Relaxed structures from a DFT study of interstitial N inside the layer in free-standing monolayer MoSi2N4

They can include metastable forms and reference structures, such as a clean host or a free molecule. Learned potentials proposed many of the starting structures, and made any amorphous part.

A slab (Mo36N145Si72, net moment 1 μB), relaxed in HSE06:
253
Lattice="17.2989 0 0 -8.6494 14.9813 0 0 0 23" pbc="T T F"
N 15.856 1.013 7.615
Si 7.207 14.247 8.113
N 5.741 13.264 8.195
N 8.674 13.263 8.193
N 1.411 0.799 8.422
N 4.305 0.825 8.426
N 7.207 0.828 8.419
N 10.109 0.825 8.425
N 13.003 0.8 8.42
N 2.867 3.309 8.432
N 5.76 3.319 8.419
N 8.655 3.32 8.419
N 11.548 3.31 8.432
N -1.442 5.797 8.44
N 1.431 5.794 8.435
N 4.317 5.809 8.419
N 7.208 5.813 8.412
N 10.098 5.81 8.418
N 12.984 5.795 8.434
N -2.881 8.304 8.424
N -0.002 8.304 8.424
N 2.877 8.303 8.417
N 5.763 8.307 8.406
N 8.653 8.307 8.406
N 11.538 8.304 8.417
N -4.324 10.808 8.417
N -1.442 10.81 8.418
N 1.44 10.808 8.417
N 4.321 10.802 8.408
N 7.208 10.797 8.375
N 10.094 10.801 8.408
N -5.777 13.304 8.43
N -2.888 13.312 8.419
N 0.004 13.312 8.418
N 2.893 13.304 8.429
N -0.017 3.269 8.479
N 14.431 3.271 8.476
Si 5.778 11.657 8.847
Si 8.638 11.657 8.846
Si -0.145 1.503 8.857
Si 14.558 1.508 8.85
Si 2.839 1.642 8.918
Si 11.575 1.643 8.917
Si 5.754 1.654 8.91
Si 8.66 1.654 8.91
Si -1.442 4.114 8.933
Si 1.408 4.114 8.932
Si 4.309 4.143 8.913
Si 7.207 4.148 8.908
Si 10.106 4.143 8.913
Si 13.007 4.115 8.931
Si -2.878 6.634 8.921
Si -0.005 6.633 8.921
Si 2.871 6.635 8.913
Si 5.761 6.643 8.903
Si 8.654 6.644 8.903
Si 11.544 6.636 8.913
Si -4.322 9.141 8.91
Si -1.442 9.142 8.913
Si 1.439 9.141 8.91
Si 4.321 9.142 8.901
Si 7.208 9.143 8.889
Si 10.094 9.142 8.901
Si -5.77 11.641 8.906
Si -2.885 11.645 8.909
Si 0.001 11.645 8.909
Si 2.887 11.641 8.906
Si -7.25 14.127 8.889
Si -4.339 14.142 8.912
Si -1.442 14.143 8.909
Si 1.455 14.142 8.912
Si 4.366 14.128 8.888
N 15.863 0.011 9.602
N 5.763 1.662 10.648
N 8.652 1.662 10.648
N 7.208 4.159 10.645
N 5.765 6.658 10.641
N 8.65 6.658 10.641
N -4.325 9.156 10.648
N 1.441 9.156 10.648
N 4.324 9.158 10.638
N 7.208 9.165 10.625
N 10.091 9.159 10.638
N -5.768 11.653 10.644
N -2.883 11.652 10.646
N 0 11.652 10.646
N 2.885 11.654 10.644
N 5.774 11.698 10.6
N 8.642 11.698 10.599
N -4.327 14.148 10.649
N -1.442 14.148 10.647
N 1.443 14.148 10.649
N -7.253 14.155 10.646
N 4.371 14.156 10.645
N 0.003 1.677 10.692
N 2.87 1.663 10.658
N 11.546 1.664 10.657
N 14.415 1.676 10.688
N -1.442 4.169 10.684
N 1.44 4.167 10.673
N 4.32 4.159 10.652
N 10.095 4.159 10.652
N 12.976 4.167 10.672
N -2.882 6.66 10.661
N -0.001 6.66 10.661
N 2.882 6.658 10.651
N 11.534 6.658 10.651
N -1.442 9.156 10.651
N 7.211 14.35 10.786
Mo 5.77 10.01 11.847
Mo 8.646 10.01 11.847
Mo 5.765 -0.001 11.876
Mo 8.651 0 11.875
Mo -1.441 2.516 11.916
Mo 1.438 2.512 11.898
Mo 4.322 2.495 11.879
Mo 7.208 2.496 11.874
Mo 10.093 2.495 11.878
Mo 12.978 2.512 11.896
Mo -2.884 5.005 11.899
Mo 0.001 5.005 11.899
Mo 2.884 5 11.886
Mo 5.766 4.995 11.873
Mo 8.649 4.995 11.873
Mo 11.531 4.999 11.886
Mo -4.326 7.497 11.88
Mo -1.442 7.498 11.885
Mo 1.443 7.497 11.881
Mo 4.328 7.497 11.87
Mo 7.208 7.5 11.862
Mo 10.087 7.497 11.87
Mo -5.769 9.993 11.87
Mo -2.884 9.991 11.876
Mo 0.001 9.991 11.876
Mo 2.886 9.993 11.87
Mo -7.215 12.495 11.864
Mo -4.326 12.486 11.874
Mo -1.442 12.486 11.875
Mo 1.443 12.487 11.873
Mo 4.332 12.496 11.864
Mo 7.209 12.531 11.853
Mo -5.769 14.979 11.875
Mo 2.887 14.979 11.874
Mo 0.023 0.05 11.977
Mo 14.394 0.05 11.975
N 2.887 1.662 13.112
N 5.767 1.665 13.104
N 8.649 1.665 13.104
N 11.529 1.662 13.111
N -1.442 4.186 13.137
N 1.446 4.179 13.126
N 4.329 4.163 13.107
N 7.208 4.163 13.102
N 10.087 4.163 13.106
N 12.97 4.178 13.125
N -2.886 6.673 13.117
N 0.002 6.674 13.117
N 2.889 6.669 13.106
N 5.77 6.666 13.096
N 8.646 6.666 13.096
N 11.526 6.669 13.106
N -4.329 9.163 13.104
N -1.442 9.164 13.109
N 1.446 9.163 13.104
N 4.336 9.169 13.089
N 7.208 9.175 13.08
N 10.08 9.169 13.089
N -5.771 11.657 13.098
N -2.884 11.655 13.104
N 0.001 11.656 13.104
N 2.888 11.658 13.098
N 5.775 11.672 13.081
N 8.641 11.672 13.081
N -7.178 14.139 13.128
N -4.324 14.148 13.105
N -1.441 14.15 13.104
N 1.441 14.149 13.105
N 4.296 14.139 13.126
N 0.011 1.711 13.164
N 14.405 1.711 13.162
N 7.208 14.171 13.157
Si 2.885 1.67 14.847
Si 5.767 1.669 14.839
Si 8.649 1.669 14.839
Si 11.531 1.67 14.846
Si 4.326 4.167 14.841
Si 7.208 4.166 14.837
Si 10.089 4.167 14.841
Si 2.887 6.67 14.841
Si 5.768 6.666 14.831
Si 8.647 6.666 14.831
Si 11.529 6.669 14.841
Si -4.328 9.166 14.839
Si -1.441 9.166 14.844
Si 1.445 9.166 14.839
Si 4.33 9.167 14.824
Si 7.208 9.168 14.817
Si 10.086 9.167 14.824
Si -5.767 11.661 14.834
Si -2.884 11.659 14.839
Si 0.001 11.659 14.839
Si 2.884 11.661 14.833
Si 5.768 11.666 14.821
Si 8.648 11.666 14.821
Si -4.323 14.153 14.841
Si -1.441 14.154 14.839
Si 1.441 14.153 14.841
Si 0.003 1.684 14.891
Si 14.413 1.684 14.89
Si -1.442 4.18 14.871
Si 1.443 4.175 14.859
Si 12.973 4.175 14.858
Si -2.885 6.673 14.852
Si 0.002 6.673 14.852
Si -7.201 14.155 14.86
Si 4.319 14.155 14.859
Si 7.208 14.163 14.881
N 4.328 0.836 15.339
N 7.208 0.837 15.335
N 10.088 0.836 15.339
N 2.887 3.336 15.344
N 5.768 3.334 15.336
N 8.648 3.334 15.336
N 11.529 3.336 15.344
N 1.447 5.843 15.348
N 4.329 5.835 15.333
N 7.208 5.833 15.329
N 10.087 5.834 15.333
N 12.969 5.843 15.347
N -2.886 8.339 15.342
N 0.003 8.339 15.342
N 2.89 8.336 15.33
N 5.77 8.333 15.319
N 8.645 8.333 15.319
N 11.526 8.336 15.33
N -4.327 10.829 15.333
N -1.441 10.83 15.338
N 1.444 10.829 15.333
N 4.33 10.83 15.319
N 7.208 10.831 15.314
N 10.086 10.83 15.319
N -5.759 13.319 15.35
N -2.881 13.322 15.336
N -0.001 13.322 15.336
N 2.876 13.319 15.349
N 1.448 0.838 15.362
N 12.968 0.838 15.361
N 15.857 0.848 15.385
N 0.002 3.353 15.38
N 14.413 3.353 15.379
N -1.442 5.849 15.357
N 5.761 13.32 15.353
N 8.655 13.32 15.353

A slab (Mo36N145Si72, net moment 1 μB), relaxed in HSE06:
253
Lattice="17.2989 0 0 -8.6494 14.9813 0 0 0 23" pbc="T T F"
N 4.345 0.827 7.902
N 7.227 0.829 7.922
N 10.106 0.833 7.94
N 2.897 3.337 7.909
N 5.781 3.331 7.916
N 8.662 3.33 7.933
N -1.437 5.822 7.95
N 1.448 5.846 7.902
N 4.334 5.838 7.916
N 7.216 5.831 7.929
N 10.097 5.827 7.94
N -2.882 8.321 7.944
N 0.002 8.329 7.935
N 2.89 8.341 7.922
N 5.773 8.334 7.933
N 8.654 8.328 7.94
N 11.534 8.324 7.944
N -4.325 10.822 7.944
N -1.439 10.821 7.938
N 1.447 10.828 7.935
N 4.333 10.832 7.94
N -5.767 13.322 7.95
N -2.876 13.315 7.935
N 0.01 13.317 7.935
N 2.893 13.323 7.944
N 1.444 0.838 7.962
N 12.987 0.836 7.958
N 15.871 0.84 7.986
N 0.007 3.329 7.962
N 11.544 3.33 7.95
N 14.424 3.328 7.963
N 12.979 5.824 7.95
N 7.214 10.829 7.95
N 10.091 10.825 7.95
N 5.776 13.326 7.958
N 8.653 13.324 7.963
Si 2.906 1.667 8.4
Si 5.783 1.663 8.408
Si 8.662 1.665 8.429
Si 11.542 1.666 8.447
Si 1.455 4.18 8.4
Si 4.34 4.17 8.409
Si 7.219 4.164 8.424
Si 10.1 4.163 8.438
Si -2.879 6.657 8.445
Si 0.006 6.664 8.429
Si 2.891 6.674 8.408
Si 5.775 6.667 8.424
Si 8.656 6.662 8.434
Si 11.537 6.659 8.441
Si -4.323 9.156 8.44
Si -1.44 9.157 8.436
Si 1.446 9.163 8.428
Si 4.331 9.166 8.429
Si 7.213 9.162 8.438
Si 10.094 9.159 8.441
Si -5.765 11.656 8.445
Si -2.88 11.653 8.436
Si 0.004 11.654 8.434
Si 2.888 11.658 8.437
Si 5.773 11.66 8.447
Si -1.433 14.148 8.428
Si -4.317 14.152 8.429
Si 1.449 14.151 8.437
Si 0.014 1.673 8.496
Si 14.424 1.667 8.463
Si -1.434 4.161 8.46
Si 12.982 4.161 8.454
Si 8.653 11.658 8.454
Si -7.204 14.156 8.46
Si 4.332 14.153 8.451
Si 7.214 14.155 8.463
N 2.96 1.647 10.124
N 5.802 1.657 10.143
N 1.465 4.237 10.124
N 4.355 4.179 10.14
N 2.895 6.693 10.143
N 0.02 1.676 10.236
N 8.664 1.662 10.164
N 11.538 1.663 10.182
N 14.411 1.66 10.201
N -1.442 4.152 10.196
N 7.224 4.166 10.157
N 10.1 4.162 10.172
N 12.982 4.157 10.19
N -2.882 6.653 10.179
N -0.001 6.664 10.165
N 5.778 6.67 10.157
N 8.656 6.662 10.168
N 11.535 6.657 10.176
N -4.327 9.154 10.174
N -1.444 9.156 10.17
N 1.441 9.164 10.162
N 4.329 9.169 10.163
N 7.213 9.163 10.172
N 10.091 9.158 10.176
N -2.884 11.65 10.17
N -5.771 11.655 10.179
N 0 11.652 10.168
N 2.883 11.655 10.172
N 5.768 11.658 10.182
N 8.65 11.661 10.19
N -4.32 14.145 10.165
N -1.434 14.144 10.162
N 1.445 14.147 10.172
N 4.324 14.148 10.186
N 7.201 14.147 10.201
N -7.216 14.153 10.196
Mo 1.591 2.583 11.316
Mo 2.899 0.005 11.401
Mo 4.382 2.501 11.367
Mo 7.226 2.497 11.387
Mo 10.093 2.496 11.404
Mo 12.968 2.492 11.429
Mo 15.822 2.487 11.44
Mo -2.878 4.993 11.422
Mo 0.012 5.005 11.401
Mo 2.915 5.041 11.367
Mo 5.783 5.003 11.383
Mo 8.656 4.996 11.397
Mo 11.535 4.993 11.41
Mo -4.325 7.489 11.406
Mo -1.442 7.493 11.401
Mo 1.444 7.502 11.389
Mo 4.334 7.506 11.387
Mo 7.213 7.495 11.397
Mo 10.092 7.491 11.404
Mo -5.768 9.988 11.406
Mo -2.885 9.987 11.403
Mo -0.002 9.989 11.399
Mo 2.882 9.991 11.399
Mo 5.767 9.99 11.404
Mo 8.65 9.99 11.41
Mo -7.206 12.49 11.422
Mo -4.323 12.482 11.401
Mo -1.441 12.482 11.399
Mo 1.439 12.483 11.403
Mo 4.319 12.482 11.412
Mo 7.2 12.481 11.429
Mo -2.872 14.978 11.389
Mo 0.002 14.978 11.399
Mo 2.878 14.978 11.412
Mo 5.754 14.974 11.432
Mo 8.623 14.956 11.44
N 2.988 1.684 12.589
N 5.789 1.665 12.613
N 8.65 1.663 12.629
N 11.519 1.661 12.644
N 1.511 4.242 12.589
N 4.342 4.171 12.602
N 7.212 4.163 12.62
N 10.089 4.161 12.635
N 12.97 4.163 12.649
N -2.885 6.662 12.638
N 0.001 6.665 12.627
N 2.895 6.678 12.613
N 5.769 6.661 12.62
N 8.649 6.658 12.631
N 11.53 6.658 12.637
N -4.327 9.154 12.635
N -1.443 9.155 12.632
N 1.439 9.156 12.628
N 4.323 9.156 12.629
N 7.207 9.153 12.635
N 10.09 9.153 12.637
N -5.764 11.649 12.638
N -0.004 11.65 12.632
N 2.876 11.648 12.637
N 5.756 11.643 12.644
N 8.649 11.648 12.649
N -2.884 11.651 12.632
N -4.318 14.146 12.627
N -1.442 14.146 12.628
N 1.434 14.145 12.637
N 14.382 1.653 12.684
N -1.431 4.153 12.665
N 4.309 14.14 12.651
N 7.181 14.126 12.684
N -7.21 14.162 12.665
N -0.38 1.445 12.897
N 0.764 2.105 12.981
Si 2.831 1.647 14.347
Si 5.744 1.658 14.35
Si 1.4 4.125 14.346
Si 4.302 4.148 14.339
Si 2.866 6.643 14.35
Si 14.392 1.641 14.444
Si 8.63 1.659 14.364
Si 11.508 1.657 14.379
Si -1.47 4.16 14.416
Si 7.191 4.155 14.355
Si 10.075 4.157 14.369
Si 12.956 4.156 14.383
Si 5.752 6.647 14.355
Si -2.896 6.66 14.372
Si -0.011 6.651 14.363
Si 8.638 6.652 14.365
Si 11.522 6.654 14.372
Si 1.431 9.146 14.363
Si 4.311 9.141 14.364
Si 7.196 9.144 14.369
Si 10.082 9.148 14.372
Si -4.332 9.151 14.37
Si -1.449 9.15 14.368
Si -5.772 11.64 14.372
Si -2.891 11.648 14.368
Si -0.011 11.646 14.367
Si 2.868 11.64 14.372
Si 5.748 11.635 14.379
Si 8.635 11.639 14.383
Si -7.224 14.125 14.416
Si -4.337 14.143 14.363
Si -1.455 14.144 14.363
Si 1.423 14.141 14.372
Si 4.299 14.134 14.388
Si 7.176 14.14 14.444
Si -0.048 1.637 14.637
N 4.298 0.829 14.838
N 2.855 3.313 14.834
N 5.746 3.322 14.843
N 1.426 5.805 14.838
N 4.308 5.812 14.843
N 7.187 0.828 14.855
N 10.066 0.825 14.868
N 12.934 0.815 14.89
N 8.631 3.324 14.859
N 11.512 3.323 14.872
N 14.386 3.321 14.897
N -1.458 5.835 14.87
N 7.194 5.818 14.855
N 10.079 5.821 14.866
N 12.962 5.824 14.871
N -2.892 8.322 14.867
N -0.009 8.316 14.861
N 2.869 8.307 14.855
N 5.753 8.31 14.859
N 8.639 8.315 14.866
N 11.525 8.318 14.868
N -4.33 10.812 14.867
N -1.451 10.814 14.864
N 1.427 10.809 14.864
N 4.306 10.802 14.868
N 7.193 10.805 14.872
N 10.083 10.811 14.871
N -5.767 13.298 14.87
N -2.894 13.312 14.861
N -0.017 13.31 14.864
N 2.858 13.302 14.874
N 5.731 13.29 14.89
N 8.628 13.295 14.897
N 1.436 0.768 15
N -0.058 3.356 15
N 15.772 0.783 15.098

A slab (Mo36N145Si72, charge -1), relaxed in HSE06:
253
Lattice="17.2989 0 0 -8.6494 14.9813 0 0 0 23" pbc="T T F"
N 15.991 0.953 7.733
N 5.732 13.142 7.744
Si 7.186 14.165 8.011
N 8.68 13.299 8.13
N 1.489 0.828 8.219
N 7.235 10.781 8.22
N 4.353 0.829 8.26
N 7.241 0.826 8.278
N 10.137 0.817 8.304
N 13.03 0.802 8.304
N 2.902 3.331 8.263
N 5.788 3.322 8.269
N 8.679 3.313 8.284
N 11.569 3.297 8.304
N 0.031 3.358 8.255
N -1.433 5.809 8.285
N 1.453 5.829 8.271
N 4.336 5.82 8.268
N 7.225 5.811 8.269
N 10.113 5.801 8.279
N 12.999 5.784 8.293
N -2.873 8.31 8.277
N 0.008 8.319 8.275
N 2.886 8.311 8.271
N 5.774 8.306 8.263
N 8.666 8.3 8.261
N 11.548 8.302 8.27
N -4.312 10.813 8.268
N -1.425 10.818 8.277
N 1.461 10.821 8.285
N 4.316 10.779 8.256
N 10.101 10.81 8.262
N -5.752 13.313 8.261
N -2.857 13.314 8.27
N 0.049 13.317 8.292
N 14.461 3.239 8.36
N 2.984 13.324 8.359
Si 0.01 1.657 8.61
Si 5.778 11.647 8.614
Si 8.643 11.65 8.732
Si -7.209 14.155 8.732
Si 14.56 1.46 8.841
Si 8.693 1.646 8.786
Si 11.605 1.623 8.798
Si 2.906 1.662 8.751
Si 5.794 1.656 8.768
Si -1.433 4.129 8.785
Si 7.234 4.147 8.773
Si 10.129 4.134 8.786
Si 13.029 4.098 8.803
Si 1.456 4.165 8.767
Si 4.342 4.155 8.765
Si -2.872 6.638 8.782
Si 0.005 6.65 8.774
Si 5.78 6.646 8.766
Si 8.671 6.638 8.769
Si 11.558 6.629 8.776
Si 2.892 6.653 8.771
Si -4.314 9.145 8.77
Si 4.329 9.141 8.767
Si 7.221 9.137 8.751
Si 10.103 9.142 8.76
Si -1.432 9.15 8.775
Si 1.452 9.155 8.774
Si -5.759 11.648 8.76
Si -2.869 11.648 8.77
Si 0.024 11.652 8.781
Si 2.916 11.662 8.784
Si -4.307 14.145 8.76
Si -1.404 14.142 8.776
Si 1.525 14.134 8.802
Si 4.574 14.13 8.838
N 6.451 14.599 9.454
N -0.072 1.642 10.411
N 5.75 11.723 10.413
N 2.878 1.663 10.483
N 5.771 1.663 10.502
N 8.658 1.66 10.521
N 11.544 1.658 10.545
N -1.439 4.17 10.527
N 1.44 4.169 10.499
N 4.329 4.16 10.499
N 7.215 4.157 10.507
N 10.099 4.157 10.521
N 12.974 4.164 10.54
N -2.883 6.66 10.517
N 0 6.661 10.509
N 2.886 6.657 10.505
N 5.77 6.656 10.499
N 8.654 6.656 10.502
N 11.536 6.657 10.511
N -4.326 9.157 10.504
N -1.443 9.156 10.509
N 1.44 9.154 10.509
N 4.318 9.153 10.5
N 7.207 9.161 10.483
N 10.089 9.158 10.493
N 2.878 11.645 10.526
N -5.775 11.657 10.492
N -2.885 11.652 10.504
N -0.001 11.651 10.517
N 8.619 11.691 10.467
N -4.328 14.149 10.492
N -1.439 14.147 10.511
N 1.44 14.148 10.539
N -7.257 14.156 10.467
N 14.39 1.676 10.608
N 4.307 14.164 10.605
N 6.985 14.28 10.647
Mo 2.862 0 11.708
Mo 5.758 -0.001 11.731
Mo 17.249 0.029 11.725
Mo 1.417 2.491 11.698
Mo 4.317 2.494 11.724
Mo 7.207 2.495 11.74
Mo 0 4.999 11.743
Mo 2.883 4.99 11.731
Mo 5.768 4.993 11.732
Mo 8.65 4.995 11.74
Mo -4.328 7.497 11.741
Mo -1.443 7.495 11.743
Mo 1.441 7.491 11.738
Mo 4.328 7.492 11.731
Mo 7.207 7.498 11.724
Mo 10.087 7.498 11.731
Mo -2.889 9.991 11.736
Mo -0.004 9.987 11.743
Mo 2.879 9.985 11.743
Mo 5.76 10.01 11.699
Mo 8.639 10.006 11.709
Mo 11.523 9.995 11.725
Mo -4.336 12.488 11.725
Mo -1.449 12.484 11.741
Mo 7.158 12.514 11.724
Mo 10.065 12.499 11.706
Mo 10.09 2.497 11.758
Mo 12.965 2.524 11.789
Mo 15.844 2.511 11.756
Mo -2.884 5.004 11.758
Mo 11.531 5.003 11.755
Mo 1.432 12.48 11.757
Mo 4.306 12.488 11.756
Mo -0.008 14.978 11.755
Mo 2.857 14.975 11.787
Mo 14.333 0.048 11.928
N 2.862 1.661 12.94
N 7.2 9.174 12.941
N -5.787 11.664 12.947
N 8.633 11.67 12.938
N -7.231 14.154 12.938
N -0.008 1.673 12.959
N 5.755 1.664 12.961
N 8.64 1.666 12.982
N 11.514 1.675 13.01
N 1.439 4.15 12.954
N -1.439 4.178 12.988
N 4.322 4.157 12.959
N 7.205 4.163 12.968
N 10.084 4.169 12.982
N 12.969 4.191 13.005
N -2.886 6.673 12.981
N 0 6.663 12.972
N 2.886 6.656 12.962
N 5.769 6.662 12.959
N 8.644 6.668 12.962
N 11.525 6.674 12.974
N -4.335 9.166 12.965
N -1.448 9.159 12.973
N 1.438 9.152 12.972
N 4.334 9.162 12.955
N 10.077 9.171 12.951
N -0.014 11.648 12.98
N 2.871 11.642 12.987
N -2.897 11.656 12.965
N 5.756 11.654 12.959
N -1.458 14.148 12.973
N 1.414 14.139 13.004
N -4.345 14.153 12.95
N 7.189 14.16 13.017
N 14.399 1.742 13.059
N 4.25 14.124 13.058
Si -0.011 1.671 14.695
Si 2.87 1.667 14.674
Si 5.755 1.667 14.693
Si 8.639 1.667 14.712
Si 11.52 1.672 14.738
Si -1.45 4.174 14.719
Si 1.435 4.162 14.686
Si 4.319 4.162 14.69
Si 7.202 4.165 14.699
Si 10.083 4.169 14.713
Si 12.967 4.179 14.735
Si -2.892 6.672 14.712
Si -0.006 6.665 14.702
Si 2.88 6.66 14.692
Si 5.763 6.663 14.69
Si 8.642 6.666 14.693
Si 11.522 6.672 14.705
Si -4.338 9.166 14.697
Si -1.453 9.162 14.704
Si 1.433 9.157 14.702
Si 4.321 9.16 14.686
Si 7.199 9.165 14.674
Si 10.078 9.167 14.683
Si -5.783 11.662 14.679
Si -2.899 11.658 14.696
Si -0.016 11.653 14.711
Si 2.868 11.653 14.718
Si 5.755 11.658 14.695
Si 8.637 11.664 14.673
Si 1.423 14.147 14.734
Si -7.224 14.154 14.673
Si -4.342 14.154 14.682
Si -1.459 14.151 14.704
Si 7.194 14.157 14.737
Si 14.403 1.688 14.776
Si 4.298 14.148 14.775
N 1.432 0.835 15.183
N 4.31 0.837 15.184
N 7.192 0.835 15.207
N 10.074 0.834 15.233
N 15.855 0.844 15.24
N -0.004 3.335 15.204
N 2.877 3.329 15.187
N 5.759 3.331 15.198
N 8.64 3.334 15.213
N 11.522 3.342 15.234
N -1.447 5.842 15.216
N 1.438 5.827 15.194
N 4.322 5.827 15.194
N 7.202 5.831 15.199
N 10.081 5.838 15.208
N 12.963 5.849 15.224
N -2.897 8.337 15.209
N -0.009 8.328 15.208
N 2.881 8.325 15.194
N 5.763 8.328 15.187
N 8.638 8.334 15.185
N 11.517 8.339 15.199
N -4.344 10.831 15.194
N -1.461 10.825 15.209
N 1.425 10.817 15.215
N 4.317 10.82 15.203
N 7.201 10.826 15.183
N 10.076 10.83 15.181
N -5.783 13.325 15.181
N -2.905 13.323 15.198
N -0.025 13.315 15.223
N 5.754 13.313 15.24
N 8.646 13.319 15.206
N 12.959 0.841 15.267
N 14.409 3.361 15.266
N 2.853 13.307 15.265
